Relaxed surfaces of YSb3Li5BaBiCd (P3m1)

Miller indices refer to the conventional cell with roughly a = 4.7 Å, c = 15.6 Å. A slab's termination, or an adsorbate's site, needn't be the most stable one. Unless it was free, the lattice is the bulk crystal's, which may come from another functional.

A (0001) slab (1 Ba, 1 Bi, 1 Cd, 5 Li, 3 Sb and 1 Y atoms), relaxed in r2SCAN with the first 4 atoms held:
12
Lattice="4.7035 0 0 -2.3517 4.0733 0 0 0 29.9932" pbc="T T F"
Bi 0 2.716 13.92
Cd 2.352 1.358 14.929
Li 0 0 16.015
Li 0 2.716 17.13
Li 0 0 8.173
Li 0 2.716 8.99
Sb 2.352 1.358 9.21
Ba 0 0 11.652
Sb 2.352 1.358 17.761
Y 0 0 19.633
Sb 0 2.716 21.118
Li 2.352 1.358 21.928

A (11-20) slab (5 Ba, 5 Bi, 5 Cd, 25 Li, 15 Sb and 5 Y atoms), relaxed in r2SCAN with the first 12 atoms held:
60
Lattice="8.1466 0 0 0 15.5453 0 0 0 25.2069" pbc="T T F"
Y 4.073 0.01 12.603
Sb 6.789 1.603 12.603
Li 1.358 2.464 12.603
Li 4.073 3.816 12.603
Li 6.789 4.572 12.603
Sb 1.358 5.254 12.603
Ba 4.073 7.428 12.603
Bi 6.789 9.836 12.603
Cd 1.358 10.845 12.603
Li 4.073 11.931 12.603
Li 6.789 13.046 12.603
Sb 1.358 13.752 12.603
Bi 6.453 10.123 7.411
Li 7.019 13.214 7.646
Li 1.025 2.393 7.828
Ba 3.975 7.364 7.832
Sb 6.529 1.455 7.938
Li 7.007 4.274 7.889
Sb 1.483 5.098 7.866
Sb 1.601 13.753 7.925
Cd 0.944 11 7.986
Li 3.977 11.879 8.071
Li 3.927 3.541 8.28
Y 4.065 15.459 8.495
Ba 8.122 7.444 9.984
Sb 5.461 5.268 10.136
Bi 2.656 9.811 10.118
Cd 5.509 10.566 10.105
Y 8.072 15.543 10.225
Sb 2.632 1.703 10.334
Li 5.479 2.466 10.323
Li 0.138 3.866 10.324
Li 2.722 4.737 10.301
Li 2.695 12.911 10.325
Sb 5.467 13.591 10.339
Li 8.039 12.103 10.383
Li 8.039 12.103 14.824
Sb 2.632 1.703 14.873
Li 5.479 2.466 14.884
Li 0.138 3.866 14.883
Li 2.722 4.737 14.906
Li 2.695 12.911 14.882
Sb 5.467 13.591 14.868
Y 8.072 15.543 14.982
Sb 5.461 5.268 15.071
Bi 2.656 9.811 15.089
Cd 5.509 10.566 15.102
Ba 8.122 7.444 15.223
Y 4.065 15.459 16.712
Li 3.927 3.541 16.927
Li 3.977 11.879 17.136
Cd 0.944 11 17.221
Sb 6.529 1.455 17.269
Li 7.007 4.274 17.317
Sb 1.483 5.098 17.341
Sb 1.601 13.753 17.282
Li 1.025 2.393 17.379
Ba 3.975 7.364 17.375
Li 7.019 13.214 17.561
Bi 6.453 10.123 17.796

A (01-12) slab (3 Ba, 3 Bi, 3 Cd, 15 Li, 9 Sb and 3 Y atoms), relaxed in r2SCAN with the first 12 atoms held:
36
Lattice="4.7035 0 0 0 17.5506 0 0 0 26.0976" pbc="T T F"
Li 0 14.076 11.508
Li 2.352 4.68 11.833
Sb 2.352 15.332 12.383
Y 0 0.009 12.748
Sb 0 5.914 12.719
Ba 2.352 8.47 12.913
Bi 0 11.233 12.998
Sb 2.352 2.05 13.212
Cd 2.352 12.757 13.732
Li 0 3.443 14.015
Li 0 14.349 14.431
Li 2.352 5.27 14.59
Li 2.352 12.013 7.999
Li 0 2.698 8.279
Sb 0 13.553 8.818
Sb 2.352 4.047 9.115
Ba 0 6.555 9.2
Bi 2.352 9.286 9.253
Y 2.352 15.627 9.383
Sb 0 0.112 9.716
Cd 0 10.789 9.761
Li 2.352 1.556 10.247
Li 2.352 12.161 10.796
Li 0 3.418 10.859
Li 2.352 16.441 14.85
Li 0 6.577 15.356
Y 2.352 1.998 16.196
Sb 0 17.267 16.25
Ba 0 10.417 16.491
Sb 2.352 7.811 16.596
Sb 0 3.905 16.843
Bi 2.352 13.098 16.885
Cd 0 14.614 17.246
Li 2.352 5.178 17.438
Li 2.352 16.177 17.581
Li 0 6.846 17.856

A (01-13) slab (8 Ba, 8 Bi, 8 Cd, 40 Li, 24 Sb and 8 Y atoms), relaxed in r2SCAN with the first 34 atoms held:
96
Lattice="9.4069 0 0 -2.3517 19.7733 0 0 0 28.6094" pbc="T T F"
Sb 2.352 15.007 12.112
Sb 7.055 15.007 12.112
Y 0 17.264 12.065
Y 4.703 17.264 12.065
Sb 2.352 19.355 12.148
Sb 7.055 19.355 12.148
Li 2.352 1.098 12.683
Li 7.055 1.098 12.683
Li 0 3 12.915
Li 4.703 3 12.915
Li 2.352 4.434 13.515
Li 7.055 4.434 13.515
Bi 0 11.089 13.465
Bi 4.703 11.089 13.465
Ba 2.352 8.357 13.885
Ba 7.055 8.357 13.885
Cd 2.352 12.721 13.909
Cd 7.055 12.721 13.909
Sb 0 5.809 14.161
Sb 4.703 5.809 14.161
Li 0 14.414 14.305
Li 4.703 14.414 14.305
Li 2.352 16.13 14.683
Li 7.055 16.13 14.683
Y 0 0.008 15.267
Y 4.703 0.008 15.267
Sb 0 17.524 15.314
Sb 4.703 17.524 15.314
Sb 2.352 2.099 15.35
Sb 7.055 2.099 15.35
Li 0 3.615 15.886
Li 4.703 3.615 15.886
Li 2.352 5.517 16.118
Li 7.055 5.517 16.118
Li 0 9.561 8.243
Li 2.521 11.169 8.36
Li 6.885 11.168 8.359
Sb 0 12.544 8.892
Sb 4.704 12.752 8.921
Sb 0 16.969 8.993
Sb 4.703 16.971 8.998
Y 2.334 14.83 9.127
Y 7.075 14.83 9.127
Li 2.355 18.132 9.586
Li 7.052 18.132 9.586
Bi 2.334 8.574 9.807
Bi 7.073 8.573 9.805
Li 2.352 0.211 10.177
Li 7.055 0.202 10.172
Li -0.002 1.996 10.427
Li 4.705 1.994 10.428
Cd 4.704 10.163 10.479
Ba 0.001 5.82 10.632
Ba 4.703 5.822 10.62
Sb 2.353 3.21 10.856
Sb 7.054 3.212 10.866
Cd -0.001 9.948 10.862
Li 2.313 11.734 11.101
Li 7.094 11.736 11.1
Li 0 13.515 11.525
Li 4.703 13.518 11.562
Bi 2.371 13.749 16.692
Bi 7.035 13.749 16.692
Li 0.001 6.872 16.812
Li 4.703 6.874 16.811
Ba 0 10.994 17.088
Ba 4.703 10.977 17.077
Li 2.403 17.076 17.248
Li 7.004 17.076 17.248
Cd 0 15.303 17.343
Sb 2.349 8.282 17.439
Sb 7.058 8.28 17.44
Li 4.703 19.177 17.399
Cd 4.703 15.326 17.499
Li 0 18.571 18.19
Y 2.352 2.46 18.311
Y 7.055 2.543 18.304
Sb 4.74 0.257 18.538
Sb 9.371 0.257 18.537
Sb 0.011 4.46 18.556
Sb 4.693 4.462 18.555
Li 2.351 5.942 18.955
Li 7.057 5.951 18.957
Li 0.001 8.367 19.184
Li 4.702 8.361 19.181
Li 2.349 9.79 19.934
Li 7.058 9.79 19.935
Cd 2.281 17.665 20.065
Cd 7.126 17.665 20.065
Li 4.704 19.19 20.107
Bi 0 16.045 20.204
Sb 4.703 10.945 20.443
Bi 4.704 16.178 20.402
Sb 0 10.954 20.452
Ba 2.361 13.305 20.502
Ba 7.046 13.305 20.501
